Relaxed point defects in LaGaO3 (Pnma)

Each is one defect in a periodic cell, named by the atoms that it adds and removes. Nearby atoms may have rearranged, and its site needn't be the most stable one. Unless it was free, the lattice is the bulk crystal's, which may come from another functional.

One interstitial O atom (Ga16La16O49, charge -2), loosely relaxed in r2SCAN:
81
Lattice="-11.0029 0 0 -5.5014 7.7815 5.5228 -5.5014 7.7815 -5.5228" pbc="T T T"
Ga -5.546 7.783 -5.504
O -9.529 8.076 -4.3
O -15.123 8.049 -4.141
O -12.32 7.995 -4.069
O -6.817 8.121 -4.067
O -8.278 5.856 -3.186
O -13.747 5.844 -3.141
Ga -2.774 3.898 -2.755
Ga -8.248 7.775 -2.793
La -10.875 9.606 -2.794
La -16.492 9.768 -2.75
La -11.088 5.83 -2.724
La -5.478 5.869 -2.747
Ga -13.752 7.801 -2.744
O -8.296 9.724 -2.361
O -13.708 9.758 -2.446
O -6.687 4.245 -1.676
O -9.689 4.19 -1.454
O -9.755 7.496 -1.532
O -4.13 4.181 -1.414
O -15.191 7.534 -1.42
O -15.22 11.956 -1.411
O -9.641 12.008 -1.378
O -12.404 4.177 -1.343
O -12.473 7.484 -1.288
O -6.954 7.514 -1.32
O -17.959 11.957 -1.343
O -12.63 12.013 -1.093
O -11.019 1.948 -0.408
O -11.004 9.731 -0.42
O -5.626 1.975 -0.324
O -16.568 9.734 -0.349
La -8.327 5.872 -0.105
La -13.893 13.637 -0.056
La -8.345 1.804 -0.025
La -2.698 1.984 -0.006
Ga -10.996 3.895 0.022
La -13.869 5.776 -0.031
Ga -11.024 7.794 0.01
Ga -5.514 7.786 0.015
La -13.689 9.789 -0.019
La -8.227 9.763 0.043
Ga -16.516 11.684 -0.011
Ga -11.048 11.682 -0.025
La -19.31 13.606 -0.036
Ga -5.683 3.898 0.139
O -5.491 5.846 0.393
O -10.984 5.851 0.375
O -16.514 13.625 0.388
O -10.962 13.637 0.375
O -7.625 3.812 0.517
O -3.937 3.602 1.174
O -9.519 8.085 1.232
O -15.064 8.1 1.317
O -15.1 11.387 1.343
O -9.606 11.402 1.331
O -12.375 3.602 1.413
O -12.354 11.273 1.38
O -17.847 11.405 1.432
O -9.826 3.606 1.547
O -12.279 8.129 1.472
O -6.795 8.101 1.477
O -6.157 3.812 2.227
O -8.26 5.846 2.365
O -13.751 5.856 2.365
Ga -8.104 3.891 2.601
Ga -2.798 3.897 2.735
Ga -13.735 7.789 2.73
Ga -8.283 7.788 2.735
La -16.434 9.748 2.702
Ga -13.723 11.693 2.741
La -11.025 5.754 2.77
La -10.991 9.824 2.779
La -5.566 5.898 2.858
O -13.804 9.736 3.131
O -8.294 9.731 3.114
O -9.771 7.517 4.003
O -15.174 7.545 4.126
O -12.486 7.482 4.223
O -6.995 7.514 4.229
Ga -11.036 7.795 5.498

One interstitial O atom (Ga16La16O49), loosely relaxed in r2SCAN:
81
Lattice="-11.0029 0 0 -5.5014 7.7815 5.5228 -5.5014 7.7815 -5.5228" pbc="T T T"
O -9.502 8.065 -4.261
O -15.017 8.181 -4.258
O -6.769 8.049 -4.073
O -12.241 8.088 -4.022
O -13.763 5.866 -3.2
O -8.176 5.844 -3.129
La -5.593 5.833 -2.751
La -11.147 5.891 -2.766
Ga -13.757 7.818 -2.764
Ga -8.245 7.777 -2.78
La -10.873 9.733 -2.78
La -16.51 9.649 -2.742
Ga -13.597 11.682 -2.614
O -8.249 9.726 -2.398
O -13.721 9.733 -2.295
O -9.889 4.176 -1.738
O -4.287 4.166 -1.538
O -15.248 7.495 -1.514
O -9.736 7.521 -1.515
O -9.662 11.954 -1.49
O -12.596 4.251 -1.321
O -12.503 7.477 -1.26
O -6.958 7.543 -1.302
O -17.895 11.943 -1.348
O -15.095 12.093 -1.307
O -7.044 4.168 -1.237
O -12.367 12.021 -1.233
O -11.152 1.944 -0.492
O -5.507 1.936 -0.407
O -16.521 9.733 -0.375
O -11.017 9.727 -0.372
Ga -11.134 3.905 -0.183
La -8.328 5.896 -0.065
La -19.299 13.591 -0.064
La -8.026 1.836 -0.041
La -2.676 1.934 -0.006
Ga -5.52 3.89 -0.002
La -13.876 5.85 -0.034
Ga -16.483 7.783 -0.011
Ga -10.995 7.763 -0.01
La -8.125 9.715 0.02
Ga -16.446 11.692 0.002
Ga -10.942 11.682 0.012
La -13.799 13.652 -0.001
La -13.608 9.72 0.064
O -10.962 5.823 0.355
O -5.474 5.833 0.365
O -16.493 13.639 0.395
O -10.865 13.639 0.391
O -9.398 3.701 0.571
O -14.983 8.037 1.247
O -9.479 8.04 1.242
O -14.95 11.336 1.235
O -9.474 11.357 1.242
O -4.026 3.61 1.259
O -12.3 3.549 1.375
O -6.764 3.549 1.512
O -12.218 8.055 1.505
O -6.74 8.092 1.461
O -17.759 11.404 1.455
O -12.2 11.419 1.523
O -9.728 3.786 1.976
O -8.089 5.837 2.339
O -13.675 5.834 2.365
Ga -13.713 3.889 2.716
Ga -13.716 7.773 2.741
Ga -8.206 7.765 2.744
La -16.37 9.749 2.669
La -10.868 9.709 2.704
Ga -13.758 11.676 2.75
Ga -8.264 11.685 2.722
La -11.04 5.819 2.785
La -5.532 5.857 2.782
O -13.747 9.715 3.108
O -8.281 9.724 3.112
O -15.189 7.51 4.027
O -9.702 7.486 4.017
O -6.944 7.454 4.227
O -12.465 7.503 4.262
Ga -16.474 7.809 5.497
Ga -10.96 7.767 5.512

One interstitial O atom (Ga16La16O49, charge +2), loosely relaxed in r2SCAN:
81
Lattice="-11.0029 0 0 -5.5014 7.7815 5.5228 -5.5014 7.7815 -5.5228" pbc="T T T"
O -15.003 8.047 -4.287
O -9.479 8.075 -4.304
O -6.738 8.048 -4.039
O -12.262 8.186 -4.026
O -13.636 5.87 -3.18
O -8.234 5.859 -3.154
La -5.574 5.88 -2.811
Ga -13.743 7.818 -2.779
Ga -8.213 7.772 -2.777
La -16.461 9.722 -2.788
La -11.103 5.82 -2.741
La -10.732 9.59 -2.716
Ga -13.98 11.715 -2.618
O -8.24 9.716 -2.39
O -13.984 9.729 -2.283
O -4.151 4.246 -1.608
O -9.818 11.93 -1.584
O -9.692 4.199 -1.465
O -15.238 7.465 -1.506
O -9.751 7.537 -1.532
O -15.372 12.067 -1.458
O -6.895 4.245 -1.408
O -12.451 4.171 -1.291
O -12.481 7.542 -1.28
O -6.983 7.489 -1.269
O -18.06 11.964 -1.257
O -12.591 11.94 -1.173
O -11.017 1.949 -0.386
O -5.604 1.985 -0.449
O -16.564 9.738 -0.382
O -11.038 9.729 -0.332
Ga -5.27 3.858 -0.208
La -13.766 5.868 -0.056
La -8.416 5.904 -0.058
Ga -5.528 0.044 -0.011
La -8.231 1.905 -0.042
La -2.589 1.931 -0.01
Ga -10.984 3.898 0.004
Ga -16.495 7.803 -0.02
Ga -11.007 7.792 0.003
La -8.118 9.736 0.039
Ga -16.546 11.7 0.013
Ga -10.993 11.674 -0.028
La -19.36 13.61 -0.038
La -13.911 13.673 -0.014
La -13.65 9.741 0.068
O -5.297 5.865 0.336
O -10.955 13.621 0.305
O -10.976 5.854 0.362
O -16.528 13.664 0.404
O -6.8 4.193 0.878
O -4.039 3.526 1.23
O -9.486 8.045 1.226
O -15.008 8.083 1.249
O -9.476 11.422 1.207
O -9.509 3.593 1.28
O -15.022 11.426 1.258
O -12.276 3.618 1.475
O -6.741 8.023 1.502
O -12.257 8.052 1.507
O -17.747 11.37 1.492
O -12.239 11.435 1.501
O -6.891 3.371 1.953
O -13.742 5.84 2.361
O -8.223 5.815 2.404
Ga -2.773 3.897 2.73
Ga -13.769 7.79 2.748
La -16.41 9.727 2.717
La -10.873 9.723 2.666
Ga -19.207 11.682 2.716
Ga -13.765 11.698 2.739
La -11.177 5.887 2.789
La -5.596 5.891 2.804
Ga -8.263 7.772 2.753
O -13.812 9.747 3.098
O -8.295 9.728 3.106
O -15.269 7.527 3.991
O -9.79 7.523 3.994
O -12.548 7.52 4.271
O -7.022 7.522 4.268
Ga -16.503 7.786 5.502

One interstitial O atom (Ga16La16O49, charge -1, atomic moments summing to 0.9 μB), loosely relaxed in r2SCAN:
81
Lattice="-11.0029 0 0 -5.5014 7.7815 5.5228 -5.5014 7.7815 -5.5228" pbc="T T T"
O -9.516 8.086 -4.254
O -15.025 8.094 -4.246
O -6.805 8.034 -4.119
O -12.24 8.092 -3.996
O -13.744 5.851 -3.181
O -8.18 5.847 -3.133
Ga -13.76 7.806 -2.752
Ga -8.256 7.78 -2.785
La -16.538 9.623 -2.761
La -10.895 9.756 -2.781
La -5.573 5.826 -2.745
La -11.158 5.905 -2.748
Ga -13.715 11.683 -2.681
O -8.252 9.729 -2.395
O -13.758 9.727 -2.33
O -9.962 4.16 -1.865
O -4.246 4.163 -1.501
O -15.229 7.47 -1.496
O -9.727 7.528 -1.502
O -9.636 11.96 -1.465
O -17.87 11.94 -1.358
O -12.542 4.213 -1.299
O -6.969 4.208 -1.321
O -6.927 7.551 -1.341
O -12.359 11.986 -1.311
O -12.508 7.492 -1.239
O -15.016 12.156 -1.179
O -11.077 1.939 -0.442
O -5.518 1.941 -0.401
O -16.511 9.734 -0.383
O -11.01 9.729 -0.376
Ga -11.011 3.896 -0.108
La -8.3 5.907 -0.062
La -19.285 13.591 -0.061
La -8.068 1.84 0.002
La -2.674 1.962 -0.012
Ga -5.534 3.891 -0.001
La -13.839 5.811 -0.024
Ga -16.472 7.786 -0.009
Ga -10.99 7.772 0.002
La -13.626 9.73 0.035
La -8.128 9.726 0.023
Ga -16.434 11.695 0.016
Ga -10.959 11.676 -0.004
La -13.739 13.668 0.003
Ga -16.47 15.551 -0.002
O -9.169 3.776 0.322
O -10.965 5.831 0.354
O -5.478 5.837 0.372
O -16.522 13.643 0.418
O -10.913 13.624 0.375
O -14.961 11.271 1.246
O -12.384 3.554 1.315
O -4.063 3.615 1.291
O -14.981 8.047 1.257
O -9.489 8.066 1.255
O -9.497 11.374 1.27
O -6.756 8.086 1.44
O -17.778 11.388 1.436
O -6.763 3.567 1.519
O -12.218 8.071 1.51
O -12.235 11.412 1.481
O -9.957 3.764 2.138
O -8.14 5.841 2.344
O -13.671 5.834 2.365
Ga -13.708 3.891 2.719
Ga -13.713 7.774 2.749
Ga -8.215 7.775 2.741
La -10.893 9.728 2.718
La -16.373 9.753 2.687
Ga -19.243 11.681 2.743
Ga -13.771 11.672 2.747
La -11.006 5.812 2.801
La -5.55 5.824 2.779
O -13.734 9.715 3.137
O -8.27 9.726 3.111
O -15.186 7.48 4.026
O -9.693 7.503 4.036
O -6.924 7.474 4.192
O -12.466 7.489 4.272
Ga -16.469 7.797 5.487

One interstitial O atom (Ga16La16O49, charge +1, atomic moments summing to 0.9 μB), loosely relaxed in r2SCAN:
81
Lattice="-11.0029 0 0 -5.5014 7.7815 5.5228 -5.5014 7.7815 -5.5228" pbc="T T T"
O -9.498 8.046 -4.271
O -15.015 8.176 -4.257
O -6.769 8.047 -4.076
O -12.237 8.072 -4.024
O -13.757 5.867 -3.199
O -8.154 5.843 -3.114
Ga -8.192 3.894 -2.76
La -5.565 5.829 -2.75
La -11.147 5.904 -2.779
Ga -13.754 7.818 -2.771
Ga -8.245 7.779 -2.782
La -10.868 9.718 -2.79
La -16.52 9.625 -2.726
Ga -13.578 11.672 -2.623
O -8.247 9.726 -2.4
O -13.724 9.732 -2.309
O -9.86 4.113 -1.753
O -4.274 4.168 -1.529
O -15.245 7.514 -1.513
O -9.727 7.51 -1.514
O -9.664 11.955 -1.491
O -17.886 11.948 -1.368
O -12.574 4.26 -1.341
O -12.503 7.487 -1.264
O -6.943 7.569 -1.312
O -15.056 11.979 -1.256
O -7.036 4.169 -1.224
O -12.366 12.023 -1.231
O -11.12 1.961 -0.467
O -5.5 1.934 -0.407
O -11.028 9.722 -0.378
O -16.526 9.739 -0.344
Ga -11.159 3.908 -0.162
La -8.028 1.831 -0.054
La -19.316 13.601 -0.072
Ga -10.97 0.029 -0.021
La -2.679 1.935 -0.002
Ga -5.513 3.888 -0.004
La -13.88 5.852 -0.044
La -8.282 5.933 -0.047
Ga -16.479 7.785 -0.003
Ga -10.994 7.759 -0.017
La -13.612 9.722 0.049
La -8.15 9.724 0.026
Ga -16.51 11.695 0.006
Ga -10.939 11.68 0.008
La -13.775 13.669 0.012
O -10.955 5.814 0.343
O -5.475 5.835 0.368
O -16.502 13.634 0.37
O -10.875 13.641 0.39
O -9.366 3.753 0.579
O -14.983 8.048 1.245
O -9.48 8.03 1.241
O -9.487 11.355 1.246
O -4.027 3.609 1.258
O -14.999 11.438 1.271
O -12.299 3.552 1.386
O -6.765 3.544 1.506
O -12.217 8.046 1.497
O -6.757 8.065 1.454
O -17.774 11.401 1.464
O -12.223 11.406 1.499
O -9.765 3.797 1.963
O -13.679 5.834 2.358
O -8.12 5.82 2.362
Ga -13.723 3.889 2.716
Ga -13.717 7.774 2.734
La -16.403 9.711 2.694
La -10.856 9.709 2.699
Ga -8.274 11.683 2.722
La -11.062 5.845 2.772
La -5.536 5.856 2.792
Ga -8.213 7.761 2.752
O -13.75 9.722 3.078
O -8.273 9.721 3.115
O -15.192 7.525 4.022
O -9.704 7.476 4.016
O -6.941 7.475 4.228
O -12.472 7.513 4.253
Ga -10.967 7.768 5.504
